Relaxed structures from a DFT study of interstitial H in a stack of monoclinic HfO2(010) between Mo(110) electrodes with 5.6 more O per nm²

They can include metastable forms and reference structures, such as a clean host or a free molecule. Learned potentials proposed many of the starting structures, and made any amorphous part.

A periodic cell (HHf56Mo75O124), relaxed in HSE06:
256
Lattice="10.59 0 0 -1.6816 10.0883 0 -0.1836 -0.7258 30.254" pbc="T T T"
Mo 2.346 4.388 0.006
Mo 7.849 5.656 0.036
Mo 7.572 0.497 0.125
Mo 4.954 2.492 0.08
Mo 7.622 3.091 0.112
Mo -0.072 6.48 0.099
Mo 8.086 8.341 0.102
Mo 0.154 9.137 0.148
Mo -0.205 3.843 0.152
Mo 6.161 1.387 2.149
Mo 3.743 3.44 2.144
Mo 3.987 6.121 2.134
Mo 4.209 8.792 2.119
Mo 0.761 0.052 2.176
Mo 3.463 0.72 2.175
Mo 8.946 2.094 2.249
Mo 1.005 2.714 2.191
Mo 9.124 4.779 2.246
Mo 1.286 5.453 2.232
Mo 6.648 6.779 2.232
Mo -1.188 7.416 2.232
Mo 1.511 8.101 2.217
Mo 6.976 9.495 2.156
Mo 6.443 4.102 2.252
Mo 7.4 0.41 4.388
Mo 10.094 1.071 4.394
Mo 2.243 1.755 4.386
Mo 4.937 2.419 4.369
Mo 7.654 3.105 4.378
Mo -0.208 3.764 4.431
Mo 2.505 4.465 4.382
Mo 5.182 5.103 4.402
Mo 7.92 5.777 4.429
Mo 0.039 6.446 4.432
Mo 2.769 7.148 4.399
Mo 5.47 7.795 4.387
Mo 8.189 8.475 4.432
Mo 0.294 9.132 4.418
Mo 3.017 9.811 4.358
Mo 6.202 1.385 6.5
Mo 1.062 2.762 6.529
Mo 0.766 0.037 6.647
Mo 3.502 0.747 6.582
Mo 8.91 2.065 6.6
Mo 3.73 3.437 6.633
Mo 6.402 4.091 6.553
Mo 9.171 4.776 6.616
Mo 1.277 5.457 6.645
Mo 6.669 6.779 6.605
Mo 1.519 8.138 6.612
Mo 4.239 8.821 6.605
Mo 6.953 9.447 6.613
Mo 3.969 6.127 6.651
Mo -1.201 7.424 6.67
Mo 10.176 1.298 8.647
Mo 3.059 9.848 8.61
Mo 5.035 2.373 8.697
Mo 7.584 2.943 8.669
Mo 7.862 5.622 8.706
Mo 0.254 9.194 8.698
Mo 7.403 0.396 8.809
Mo 2.245 1.742 8.755
Mo -0.202 3.898 8.825
Mo 2.432 4.296 8.789
Mo 5.281 5.093 8.81
Mo 5.467 7.781 8.818
Mo 0.081 6.551 8.915
Mo 2.694 7.238 8.862
Mo 7.989 8.431 8.881
O 9.309 0.077 9.944
O 3.558 5.455 10.019
O 9.428 5.416 10.161
O -0.917 8.128 10.179
O -0.25 2.522 10.515
O 2.392 2.899 10.524
O 4.074 7.899 10.511
O 2.14 0.246 10.599
O 6.538 5.266 10.579
O 1.372 7.102 10.629
O 6.809 7.856 10.562
O 4.999 2.788 10.671
O 7.757 2.941 10.671
O 7.022 0.364 10.917
Hf 8.796 1.407 11.492
Hf 3.649 1.467 11.452
Hf 8.058 6.416 11.479
Hf 2.935 6.442 11.698
Hf 0.31 8.669 11.849
Hf 0.97 3.429 11.923
Hf 6.339 3.628 11.948
Hf 5.478 8.736 11.938
O 2.068 9.707 12.47
O 2.617 4.683 12.61
O 7.972 4.801 12.725
O 7.198 9.778 12.668
O -1.169 7.351 12.855
O -0.404 2.243 13.034
O 2.255 2.199 13.032
O 4.893 2.286 13.102
O 7.552 2.295 13.141
O 6.767 7.302 13.103
O 4.127 7.375 13.077
O 1.498 7.35 13.155
O 0.068 4.741 13.301
O 5.302 4.809 13.337
O -0.646 9.744 13.376
O 6.29 -0.315 13.543
Hf 8.179 8.694 14.031
Hf 3.676 3.686 14.085
Hf 8.977 3.684 14.086
Hf 2.871 8.771 14.132
Hf 0.984 1.356 14.536
Hf 0.165 6.427 14.5
Hf 5.473 6.46 14.547
Hf 6.266 1.429 14.567
O 9.87 0.316 15.202
O 4.505 0.391 15.229
O 3.725 5.404 15.223
O 9.048 5.385 15.238
O 2.409 2.783 15.568
O 7.719 2.803 15.627
O -1.035 7.813 15.629
O 6.906 7.841 15.609
O 1.602 7.854 15.64
O -0.225 2.779 15.66
O 5.051 2.828 15.711
O 4.25 7.833 15.695
O 1.091 5.393 15.996
O 6.395 5.387 16.031
O 1.891 0.363 16.073
O 7.192 0.367 16.086
Hf 3.632 1.436 16.726
Hf 8.945 1.378 16.659
Hf 2.821 6.458 16.694
Hf 8.114 6.457 16.677
Hf 1.064 3.675 17.117
Hf 0.232 8.708 17.119
Hf 5.531 8.71 17.148
Hf 6.356 3.675 17.155
O 3.64 -0.318 17.819
O 8.955 -0.337 17.809
O 2.787 4.719 17.806
O 8.085 4.737 17.872
O -0.351 2.238 18.164
O 4.932 2.29 18.215
O -1.206 7.32 18.188
O 4.083 7.341 18.205
O 2.276 2.297 18.271
O 7.594 2.266 18.26
O 1.447 7.326 18.275
O 6.747 7.312 18.295
O 0.135 4.701 18.645
O 1.018 -0.353 18.679
O 6.303 -0.333 18.673
O 5.431 4.736 18.656
Hf 9.031 3.52 19.252
Hf 3.702 3.692 19.316
Hf 2.87 8.736 19.31
Hf 8.166 8.735 19.313
H 8.305 5.737 19.477
Hf 0.211 6.479 19.711
Hf 1.022 1.39 19.751
Hf 6.287 1.41 19.752
Hf 5.413 6.478 19.754
O 8.844 5.466 20.244
O 4.557 0.372 20.426
O 9.856 0.377 20.415
O 3.672 5.431 20.409
O -0.226 2.812 20.843
O 2.428 2.79 20.797
O 7.73 2.799 20.759
O 1.582 7.852 20.783
O 6.869 7.881 20.796
O 5.076 2.811 20.871
O -1.062 7.783 20.889
O 4.217 7.851 20.903
O 0.995 5.417 21.248
O 6.345 5.449 21.25
O 1.914 0.36 21.262
O 7.2 0.382 21.265
Hf 3.646 1.415 21.929
Hf 8.939 1.426 21.93
Hf 2.782 6.482 21.944
Hf 8.034 6.548 22.002
Hf 6.357 3.698 22.323
Hf 1.063 3.663 22.352
Hf 0.224 8.719 22.369
Hf 5.485 8.746 22.367
O 8.143 4.744 22.918
O 8.93 -0.302 23.041
O 2.794 4.728 22.992
O 3.634 -0.312 23.054
O -0.353 2.294 23.378
O 4.927 2.298 23.38
O 7.578 2.322 23.421
O 1.42 7.333 23.441
O 6.716 7.342 23.445
O -1.226 7.381 23.423
O 4.059 7.361 23.437
O 2.288 2.291 23.482
O 6.255 -0.291 23.839
O 0.174 4.731 23.838
O 5.458 4.734 23.83
O 1.031 -0.295 23.876
Hf 3.706 3.68 24.5
Hf 9.013 3.709 24.483
Hf 8.196 8.789 24.535
Hf 2.873 8.774 24.575
Hf 6.274 1.46 24.941
Hf 1.054 1.41 25.038
Hf 0.168 6.442 24.955
Hf 5.447 6.449 24.973
O 3.733 5.372 25.633
O 9.004 5.443 25.578
O 9.971 0.341 25.72
O 4.622 0.373 25.755
O 7.686 2.876 25.898
O 1.601 7.8 25.94
O 6.926 7.877 25.928
O -0.265 2.823 26.02
O 5.078 2.833 26.029
O 2.399 2.867 25.989
O -1.015 7.863 26.124
O 4.255 7.777 26.196
O 7.307 0.342 26.273
O 6.401 5.482 26.433
O 2.099 0.361 26.501
O 1.025 5.416 26.477
Hf 8.868 1.529 27.076
Hf 3.673 1.687 27.194
Hf 2.791 6.355 27.165
Hf 8.154 6.518 27.167
Hf 5.677 8.77 27.417
Hf 0.318 8.651 27.5
Hf 6.408 3.757 27.564
Hf 0.834 3.643 27.666
O 7.389 2.206 28.339
O 8.063 4.849 28.254
O 8.684 -0.084 28.409
O -0.472 2.207 28.543
O 2.15 2.359 28.531
O 4.715 3.056 28.529
O 6.798 7.398 28.502
O 2.016 7.792 28.459
O 2.16 4.936 28.566
O -0.875 7.218 28.674
O 3.905 0.486 28.884
O 4.217 6.059 28.871
O 1.094 -0.263 28.959
O 4.498 8.794 29.074
Mo 9.911 0.4 30.086
Mo 2.123 1.02 30.221
Mo 5.01 4.474 30.195
Mo 2.469 6.355 30.183
Mo 5.392 7.072 30.204
Mo 2.648 8.994 30.212
